Relaxed surfaces of Zn4Se3S (R3m)

Miller indices refer to the conventional cell with roughly a = 4.0 Å, c = 39.3 Å. A slab's termination, or an adsorbate's site, needn't be the most stable one. Unless it was free, the lattice is the bulk crystal's, which may come from another functional.

A (11-20) slab with H added as an adsorbate (1 H, 4 S, 12 Se and 16 Zn atoms), relaxed in RPBE with the first 16 atoms held:
33
Lattice="7.0227 0 0 2.3409 13.2458 0 0 0 20.0219" pbc="T T F"
Se 2.354 5.589 5.501
Se 4.698 8.98 5.489
Se 7.053 12.361 5.49
S 7.095 2.348 5.757
Zn 6.811 0.105 6.219
Zn 4.443 6.648 6.176
Zn 6.796 10.028 6.168
Zn 2.123 3.294 6.301
Zn 1.264 6.42 7.564
Zn 3.628 9.757 7.584
Zn 5.973 13.157 7.58
Zn 5.925 3.069 7.662
S 3.612 2.309 7.809
Se 5.923 5.589 7.811
Se 8.28 8.936 7.781
Se 3.628 12.274 7.814
S 7.143 2.289 9.74
Zn 2.368 3.124 9.709
Se 7.149 12.265 9.72
Se 2.408 5.615 9.768
Se 4.757 8.952 9.771
Zn 7.152 9.729 9.932
Zn 4.794 6.436 9.956
Zn 2.499 13.103 9.957
Zn 5.921 3.437 11.316
Zn 7.977 6.684 11.431
Zn 3.268 9.978 11.42
Zn 5.628 12.985 11.449
S 3.77 2.207 11.58
Se 5.849 5.673 12.121
Se 8.167 9.009 12.092
Se 3.447 12.33 12.144
H 3.168 2.74 12.671

A (11-20) slab with H added as an adsorbate (1 H, 4 S, 12 Se and 16 Zn atoms), relaxed in RPBE with the first 16 atoms held:
33
Lattice="7.0227 0 0 2.3409 13.2458 0 0 0 20.0219" pbc="T T F"
Se 2.354 5.589 5.501
Se 4.698 8.98 5.489
Se 7.053 12.361 5.49
S 7.095 2.348 5.757
Zn 6.811 0.105 6.219
Zn 4.443 6.648 6.176
Zn 6.796 10.028 6.168
Zn 2.123 3.294 6.301
Zn 1.264 6.42 7.564
Zn 3.628 9.757 7.584
Zn 5.973 13.157 7.58
Zn 5.925 3.069 7.662
S 3.612 2.309 7.809
Se 5.923 5.589 7.811
Se 8.28 8.936 7.781
Se 3.628 12.274 7.814
S 7.111 2.329 9.724
Se 2.407 5.581 9.725
Zn 2.426 3.059 9.834
Se 4.761 8.921 9.792
Zn 7.097 9.796 9.827
Se 7.136 12.299 9.755
Zn 2.473 13.179 9.93
Zn 4.802 6.372 9.974
Zn 5.597 3.237 11.237
Zn 3.304 0.156 11.333
Zn 7.944 6.236 11.543
Zn 3.558 10.209 11.483
S 3.533 2.379 11.803
Se 8.436 8.806 11.851
Se 5.74 5.512 12.124
Se 3.523 12.511 12.121
H 7.628 9.376 12.967

A (11-20) slab with H added as an adsorbate (1 H, 4 S, 12 Se and 16 Zn atoms, net moment 1 μB), relaxed in RPBE with the first 16 atoms held:
33
Lattice="7.0227 0 0 2.3409 13.2458 0 0 0 20.0219" pbc="T T F"
Se 2.354 5.589 5.501
Se 4.698 8.98 5.489
Se 7.053 12.361 5.49
S 7.095 2.348 5.757
Zn 6.811 0.105 6.219
Zn 4.443 6.648 6.176
Zn 6.796 10.028 6.168
Zn 2.123 3.294 6.301
Zn 1.264 6.42 7.564
Zn 3.628 9.757 7.584
Zn 5.973 13.157 7.58
Zn 5.925 3.069 7.662
S 3.612 2.309 7.809
Se 5.923 5.589 7.811
Se 8.28 8.936 7.781
Se 3.628 12.274 7.814
Se 2.482 5.611 9.72
Se 4.765 8.94 9.747
Se 7.057 12.226 9.735
S 6.613 2.125 9.759
H 1.112 2.626 9.847
Zn 2.389 13.004 9.95
Zn 2.771 3.098 9.975
Zn 4.819 6.439 9.976
Zn 7.129 9.725 9.954
Zn 3.293 0.119 11.375
Zn 8.029 6.637 11.362
Zn 3.288 10.016 11.373
Zn 5.564 3.317 11.462
S 3.588 2.315 12.046
Se 3.514 12.355 12.047
Se 5.915 5.63 12.061
Se 8.216 8.972 12.051

A (11-20) slab (4 S, 12 Se and 16 Zn atoms), relaxed in RPBE with the first 16 atoms held:
32
Lattice="7.0227 0 0 2.3409 13.2458 0 0 0 20.0219" pbc="T T F"
Se 2.354 5.589 5.501
Se 4.698 8.98 5.489
Se 7.053 12.361 5.49
S 7.095 2.348 5.757
Zn 6.811 0.105 6.219
Zn 4.443 6.648 6.176
Zn 6.796 10.028 6.168
Zn 2.123 3.294 6.301
Zn 1.264 6.42 7.564
Zn 3.628 9.757 7.584
Zn 5.973 13.157 7.58
Zn 5.925 3.069 7.662
S 3.612 2.309 7.809
Se 5.923 5.589 7.811
Se 8.28 8.936 7.781
Se 3.628 12.274 7.814
S 7.122 2.311 9.713
Se 2.41 5.586 9.709
Se 4.77 8.936 9.74
Se 7.139 12.275 9.709
Zn 2.414 3.062 9.865
Zn 7.142 9.759 9.937
Zn 2.462 13.16 9.941
Zn 4.772 6.419 9.958
Zn 5.634 3.294 11.225
Zn 3.297 0.106 11.301
Zn 7.955 6.644 11.344
Zn 3.284 10.03 11.348
S 3.583 2.348 11.768
Se 5.863 5.589 12.022
Se 8.213 8.977 12.029
Se 3.542 12.363 12.03
